Relaxed structures from a DFT study of these cases:
- Mo(CO)6 adsorbed on a full inhibitor layer of butanethiol (bound by BuSH → C4H9S* + ½ H2; 5.9 per nm²) on bare Mo(110)
- the reaction Mo(CO)6 → Mo(CO)5* + CO* at a full inhibitor layer of butanethiol (bound by BuSH → C4H9S* + ½ H2; 5.9 per nm²) on bare Mo(110)
- the reaction [C4H9S]* + Mo(CO)6 → [C4H9S]Mo(CO)5* + CO at a full inhibitor layer of butanethiol (bound by BuSH → C4H9S* + ½ H2; 5.9 per nm²) on bare Mo(110)
- Mo(CO)6 adsorbed on a full inhibitor layer of butanethiol (bound by BuSH → C4H9S* + ½ H2; 5.9 per nm²), less one molecule per cell, on bare Mo(110)
- the reaction Mo(CO)6 → Mo(CO)5* + CO* at a full inhibitor layer of butanethiol (bound by BuSH → C4H9S* + ½ H2; 5.9 per nm²), less one molecule per cell, on bare Mo(110)
- the reaction [C4H9S]* + Mo(CO)6 → [C4H9S]Mo(CO)5* + CO at a full inhibitor layer of butanethiol (bound by BuSH → C4H9S* + ½ H2; 5.9 per nm²), less one molecule per cell, on bare Mo(110)

They can include metastable forms and reference structures, such as a clean host or a free molecule. Learned potentials proposed many of the starting structures, and made any amorphous part.

A slab (C38H72Mo89O6S8), relaxed in r2SCAN+rVV10 with the first 44 atoms held:
213
Lattice="12.9631 0 0 -6.1003 11.8623 0 0 0 32.5" pbc="T T F"
Mo 6.482 0 6
Mo 9.15 0.539 6
Mo 11.819 1.078 6
Mo 1.525 1.618 6
Mo 4.194 2.157 6
Mo 6.863 2.696 6
Mo 9.532 3.235 6
Mo -0.762 3.774 6
Mo 1.906 4.314 6
Mo 4.575 4.853 6
Mo 7.244 5.392 6
Mo -3.05 5.931 6
Mo -0.381 6.47 6
Mo 2.288 7.01 6
Mo 4.957 7.549 6
Mo 7.625 8.088 6
Mo -2.669 8.627 6
Mo 0 9.166 6
Mo 2.669 9.706 6
Mo 5.338 10.245 6
Mo -4.957 10.784 6
Mo -2.288 11.323 6
Mo 0 0 8.223
Mo 2.669 0.539 8.223
Mo 5.338 1.078 8.223
Mo 8.007 1.618 8.223
Mo 10.676 2.157 8.223
Mo 0.381 2.696 8.223
Mo 3.05 3.235 8.223
Mo 5.719 3.774 8.223
Mo 8.388 4.314 8.223
Mo -1.906 4.853 8.223
Mo 0.763 5.392 8.223
Mo 3.431 5.931 8.223
Mo 6.1 6.47 8.223
Mo 8.769 7.01 8.223
Mo -1.525 7.549 8.223
Mo 1.144 8.088 8.223
Mo 3.813 8.627 8.223
Mo 6.482 9.166 8.223
Mo -3.813 9.706 8.223
Mo -1.144 10.245 8.223
Mo 1.525 10.784 8.223
Mo 4.194 11.323 8.223
Mo 11.795 1.096 10.42
Mo 6.841 2.706 10.444
Mo -0.767 3.761 10.449
Mo 1.892 4.342 10.436
Mo 7.267 5.377 10.414
Mo 2.314 6.995 10.426
Mo 7.605 8.097 10.436
Mo -2.654 8.608 10.439
Mo 0.003 9.169 10.438
Mo 5.356 10.228 10.436
Mo -2.311 11.347 10.424
Mo 6.511 0.001 10.471
Mo 9.138 0.524 10.463
Mo 1.544 1.613 10.46
Mo 4.183 2.157 10.465
Mo 9.528 3.232 10.501
Mo 4.563 4.86 10.466
Mo -3.034 5.947 10.454
Mo -0.389 6.46 10.498
Mo 4.967 7.554 10.453
Mo 2.66 9.719 10.454
Mo -4.961 10.781 10.453
Mo 12.904 0.002 12.548
Mo -3.807 9.684 12.546
Mo 5.281 1.067 12.59
Mo 10.672 2.147 12.636
Mo 0.402 2.735 12.585
Mo 3.066 3.256 12.649
Mo 5.738 3.79 12.637
Mo 8.374 4.314 12.587
Mo 0.853 5.424 12.591
Mo 6.156 6.482 12.573
Mo 8.754 6.991 12.598
Mo 1.182 8.04 12.581
Mo 3.831 8.656 12.563
Mo -1.189 10.274 12.551
Mo 4.199 11.328 12.607
Mo 3.448 5.924 12.674
Mo -1.462 7.593 12.744
Mo 6.49 9.181 12.742
Mo 2.597 0.494 12.776
Mo 7.994 1.625 12.781
Mo -1.912 4.864 12.769
Mo 1.454 10.724 12.759
S 0.012 9.21 14.325
S -4.988 10.817 14.334
S 8.877 0.091 14.415
S 3.886 1.836 14.402
S -1.036 3.215 14.43
S -2.785 6.472 14.43
S 4.832 7.339 14.365
S 7.234 3.274 14.529
H 7.914 5.217 15.745
H 9.176 3.976 15.768
C 8.108 4.154 15.916
H 11.737 1.509 16.062
H 5.164 5.774 16.12
C 8.917 0.345 16.247
H 1.141 0.363 16.242
C 3.933 2.044 16.249
C -1.13 2.592 16.172
C 4.929 6.842 16.154
C -2.688 6.954 16.208
H -2.521 8.033 16.19
H 2.217 8.859 16.166
C 0.15 9.399 16.163
C -5.05 11.139 16.161
H 6.932 7.569 16.337
H 0.263 10.474 16.316
H 5.941 1.341 16.408
H 9.13 1.409 16.366
H 0.991 2.649 16.395
H 4.13 3.109 16.401
H -3.013 10.529 16.39
H 4.812 11.457 16.407
H -0.658 6.327 16.472
H 6.912 10.842 16.48
H 7.907 0.152 16.613
H 2.926 1.822 16.607
H 10.919 2.984 16.626
H 9.278 6.769 16.616
H 3.929 6.97 16.574
H 1.15 7.547 16.606
H -0.808 9.09 16.586
C 1.312 8.623 16.74
H 4.732 0.119 16.755
C 4.981 1.174 16.911
C 5.99 7.629 16.9
H 5.716 8.692 16.923
H -4.187 9.346 16.946
H 3.592 10.305 16.892
C -3.965 10.417 16.926
C 3.861 11.363 16.946
C 0.107 2.963 16.963
H -1.851 5.143 16.972
C -1.623 6.213 16.98
H 0.186 4.051 17.053
H 7.629 2.608 17.334
C 7.627 3.7 17.279
H 6.583 4.008 17.415
H 0.058 1.229 18.23
C 1.511 8.957 18.215
H 2.507 0.163 18.287
C 0.104 2.317 18.345
H 9.514 3.888 18.295
H 8.55 5.348 18.312
H 6.391 6.031 18.274
C 6.201 7.107 18.321
H 3.592 8.408 18.297
H 1.687 10.033 18.314
C -3.824 10.958 18.346
H 10.391 1.006 18.414
C 5.112 1.46 18.408
C 8.487 4.259 18.407
C -1.532 6.713 18.419
H -1.313 7.784 18.409
C 4.036 11.802 18.4
H 8.279 7.695 18.506
H 2.246 2.474 18.645
H 5.308 2.527 18.555
H -1.81 10.216 18.609
H 6.052 11.048 18.601
H 7.187 0.887 18.654
H 0.494 6.023 18.756
H 2.503 7.115 18.778
C 2.667 8.193 18.834
H 0.589 8.75 18.769
H 4.16 1.258 18.908
H -0.811 2.601 18.88
O 3.912 4.843 18.921
H -2.512 6.612 18.9
H 5.276 7.219 18.895
H -4.785 10.89 18.866
H -0.052 11.435 18.928
H 3.081 11.713 18.929
C 6.209 0.643 19.073
C 7.34 7.798 19.055
C 5.103 11.009 19.139
C 1.319 2.7 19.175
C -0.486 5.978 19.241
H 7.145 8.867 19.169
H 4.823 9.959 19.236
C -2.757 10.237 19.154
H 1.321 3.771 19.381
H -0.749 4.924 19.358
H -3.047 9.204 19.353
C 7.957 3.893 19.785
H 7.955 2.811 19.93
H 6.927 4.243 19.906
H 2.815 8.463 19.88
H 6.252 0.828 20.148
H 1.337 2.17 20.13
C 3.847 4.88 20.065
H 7.489 7.376 20.051
H -2.577 10.727 20.114
H 5.274 11.403 20.143
H -0.386 6.406 20.24
H 8.555 4.34 20.581
O 4.241 1.673 21.83
C 4.082 2.8 21.945
O 0.586 4.346 22.115
C 1.718 4.503 22.08
Mo 3.747 4.821 22.116
C 5.747 5.252 22.308
C 3.395 6.836 22.282
O 3.205 7.958 22.404
O 6.839 5.547 22.476
C 3.665 4.636 24.162
O 3.622 4.522 25.298
